Relaxed structures: Pnma BaCl2(001) on R-3c Al2O3(01-12)

2 cells of BaCl2(001) on 3 of Al2O3(01-12), with [010] along [2-1-10]; the film is strained by +0.9% and −1.9% in the plane and +0.4% along its normal. The learned potential PET-MAD placed the film on the substrate, for up to three pairs of terminations. DFT then relaxed up to 6 Å on each side of the interface, with the rest of the substrate held and the rest of the film rigid, and the same atoms of each slab alone.

The interface (60 Al, 16 Ba, 32 Cl and 90 O atoms), relaxed in r2SCAN+rVV10:
198
Lattice="4.7491 0 0 0 15.3436 0 0 0 50.4" pbc="T T F"
O 3.141 1.017 7.47
O 3.983 3.575 7.472
O 3.141 6.132 7.47
O 3.983 8.689 7.472
O 3.141 11.246 7.47
O 3.983 13.803 7.472
Al 4.614 0.123 7.879
Al 2.51 2.68 7.879
Al 4.614 5.237 7.879
Al 2.51 7.795 7.879
Al 4.614 10.352 7.879
Al 2.51 12.909 7.879
O 0.93 1.597 8.385
O 1.445 4.154 8.385
O 0.93 6.712 8.385
O 1.445 9.268 8.385
O 0.93 11.826 8.385
O 1.445 14.383 8.385
Al 2.357 0.474 9.16
Al 0.019 3.032 9.161
Al 2.357 5.589 9.16
Al 0.019 8.146 9.161
Al 2.357 10.703 9.16
Al 0.019 13.261 9.161
O 3.11 2.291 9.609
O 4.014 4.849 9.61
O 3.11 7.406 9.609
O 4.014 9.964 9.61
O 3.11 12.521 9.609
O 4.014 15.078 9.61
O 1.638 0.562 10.886
O 0.736 3.118 10.887
O 1.638 5.676 10.886
O 0.736 8.232 10.887
O 1.638 10.791 10.886
O 0.736 13.347 10.887
Al 2.376 2.348 11.272
Al 4.748 4.905 11.273
Al 2.376 7.463 11.272
Al 4.748 10.02 11.273
Al 2.376 12.577 11.272
Al 4.748 15.134 11.273
O 3.829 1.233 11.98
O 3.295 3.791 11.98
O 3.829 6.348 11.98
O 3.295 8.905 11.98
O 3.829 11.462 11.98
O 3.295 14.02 11.98
Al 2.375 0.119 12.688
Al 0 2.676 12.688
Al 2.375 5.233 12.688
Al 0 7.79 12.688
Al 2.375 10.348 12.688
Al 0 12.905 12.688
O 1.647 1.909 13.043
O 0.727 4.466 13.043
O 1.647 7.023 13.043
O 0.727 9.58 13.043
O 1.647 12.138 13.043
O 0.727 14.695 13.043
O 3.102 0.206 14.388
O 4.022 2.763 14.388
O 3.102 5.32 14.388
O 4.022 7.878 14.388
O 3.102 10.435 14.388
O 4.022 12.992 14.388
Al 2.375 1.996 14.744
Al 0 4.553 14.744
Al 2.375 7.11 14.744
Al 0 9.668 14.744
Al 2.375 12.225 14.744
Al 0 14.782 14.744
O 0.92 0.881 15.452
O 1.454 3.438 15.452
O 0.92 5.996 15.452
O 1.454 8.553 15.452
O 0.92 11.11 15.452
O 1.454 13.667 15.452
Al 0 2.323 16.16
Al 2.375 4.881 16.16
Al 0 7.438 16.16
Al 2.375 9.995 16.16
Al 0 12.552 16.16
Al 2.375 15.11 16.16
O 3.102 1.556 16.515
O 4.022 4.114 16.515
O 3.102 6.671 16.515
O 4.022 9.228 16.515
O 3.102 11.785 16.515
O 4.022 14.343 16.515
O 0.727 2.411 17.86
O 1.647 4.968 17.86
O 0.727 7.525 17.86
O 1.647 10.082 17.86
O 0.727 12.64 17.86
O 1.647 15.197 17.86
Al 2.375 1.643 18.216
Al 0 4.201 18.216
Al 2.375 6.758 18.216
Al 0 9.315 18.216
Al 2.375 11.873 18.216
Al 0 14.43 18.216
O 3.826 0.527 18.91
O 3.286 3.085 18.905
O 3.823 5.641 18.92
O 3.297 8.199 18.91
O 3.837 10.756 18.906
O 3.301 13.313 18.92
Al 4.744 1.974 19.606
Al 2.361 4.519 19.632
Al 4.742 7.081 19.628
Al 2.379 9.646 19.607
Al 0.013 12.191 19.632
Al 2.381 14.753 19.628
O 1.629 1.198 20.008
O 0.71 3.757 20.014
O 1.631 6.312 20.015
O 0.745 8.87 20.008
O 1.664 11.43 20.014
O 0.744 13.984 20.015
O 3.983 2.023 21.263
O 3.058 4.566 21.311
O 4 7.162 21.306
O 3.14 9.695 21.263
O 4.065 12.238 21.311
O 3.123 14.833 21.306
Al 2.343 1.285 21.714
Al 4.705 3.87 21.737
Al 2.343 6.35 21.739
Al 0.032 8.957 21.714
Al 2.418 11.541 21.737
Al 0.031 14.022 21.74
O 0.951 0.157 22.502
O 1.403 2.702 22.482
O 0.879 5.284 22.498
O 1.423 7.828 22.503
O 0.971 10.374 22.482
O 1.496 12.955 22.497
Al 4.639 1.624 22.908
Al 2.484 9.296 22.908
Al 4.589 6.746 23.045
Al 2.534 14.417 23.046
Al 2.403 4.204 23.185
Al 4.72 11.876 23.185
O 3.927 3.256 23.443
O 3.107 5.875 23.398
O 3.196 10.927 23.443
O 4.016 13.546 23.398
O 3.167 0.768 23.484
O 3.956 8.44 23.484
Cl 1.423 4.051 25.391
Cl 0.95 11.722 25.391
Ba 3.58 2.066 26.013
Ba 3.541 9.738 26.014
Cl 3.742 6.673 26.38
Cl 3.376 14.345 26.378
Cl 1.186 1.283 27.714
Cl 1.185 8.955 27.714
Ba 1.347 5.913 28.153
Ba 1.021 13.585 28.153
Cl 3.639 3.765 28.734
Cl 3.478 11.437 28.734
Cl 3.552 7.655 30.159
Cl 3.566 15.326 30.159
Ba 1.185 2.105 30.667
Ba 1.185 9.777 30.667
Cl 1.183 5.167 31.148
Cl 1.183 12.839 31.148
Cl 3.56 2.941 32.44
Cl 3.56 10.612 32.44
Ba 3.558 6.005 32.916
Ba 3.558 13.677 32.916
Cl 1.185 0.473 33.427
Cl 1.185 8.145 33.427
Cl 1.185 4.312 34.893
Cl 1.185 11.983 34.893
Ba 3.557 2.172 35.403
Ba 3.557 9.844 35.403
Cl 3.56 6.781 35.878
Cl 3.56 14.452 35.878
Cl 1.183 1.335 37.17
Cl 1.183 9.007 37.17
Ba 1.185 5.944 37.649
Ba 1.185 13.616 37.649
Cl 3.558 3.818 38.182
Cl 3.558 11.489 38.182
Cl 3.551 7.656 39.594
Cl 3.551 15.328 39.594
Ba 1.171 2.078 40.271
Ba 1.171 9.75 40.271
Cl 1.178 5.109 40.565
Cl 1.178 12.781 40.565
Cl 3.551 2.96 42.12
Cl 3.551 10.631 42.12
Ba 3.55 6.029 42.197
Ba 3.55 13.701 42.197
Cl 1.179 0.105 42.904
Cl 1.179 7.777 42.904

The strained slab of Pnma BaCl2(001) alone (16 Ba and 32 Cl atoms), relaxed in r2SCAN+rVV10:
48
Lattice="4.7491 0 0 0 15.3436 0 0 0 30.72" pbc="T T F"
Cl 1.185 3.934 6.617
Cl 1.177 11.606 6.62
Ba 3.556 2.184 7.318
Ba 3.551 9.856 7.319
Cl 3.556 6.785 7.393
Cl 3.553 14.457 7.393
Cl 1.183 1.262 8.951
Cl 1.178 8.934 8.951
Ba 1.19 5.902 9.238
Ba 1.166 13.574 9.239
Cl 3.562 3.81 9.92
Cl 3.545 11.482 9.92
Cl 3.554 7.645 11.333
Cl 3.558 15.316 11.333
Ba 1.181 2.096 11.866
Ba 1.181 9.768 11.866
Cl 1.179 5.159 12.347
Cl 1.179 12.83 12.347
Cl 3.556 2.932 13.638
Cl 3.556 10.603 13.638
Ba 3.554 5.996 14.115
Ba 3.554 13.668 14.115
Cl 1.182 0.465 14.626
Cl 1.182 8.136 14.626
Cl 1.182 4.303 16.092
Cl 1.182 11.975 16.092
Ba 3.554 2.163 16.602
Ba 3.554 9.835 16.602
Cl 3.556 6.772 17.077
Cl 3.556 14.444 17.077
Cl 1.179 1.326 18.369
Cl 1.179 8.998 18.369
Ba 1.181 5.935 18.848
Ba 1.181 13.607 18.848
Cl 3.554 3.809 19.381
Cl 3.554 11.48 19.381
Cl 3.547 7.647 20.793
Cl 3.547 15.319 20.793
Ba 1.167 2.069 21.47
Ba 1.167 9.741 21.47
Cl 1.174 5.1 21.764
Cl 1.174 12.772 21.764
Cl 3.547 2.951 23.319
Cl 3.547 10.623 23.319
Ba 3.546 6.02 23.396
Ba 3.546 13.692 23.396
Cl 1.175 0.096 24.103
Cl 1.175 7.768 24.103
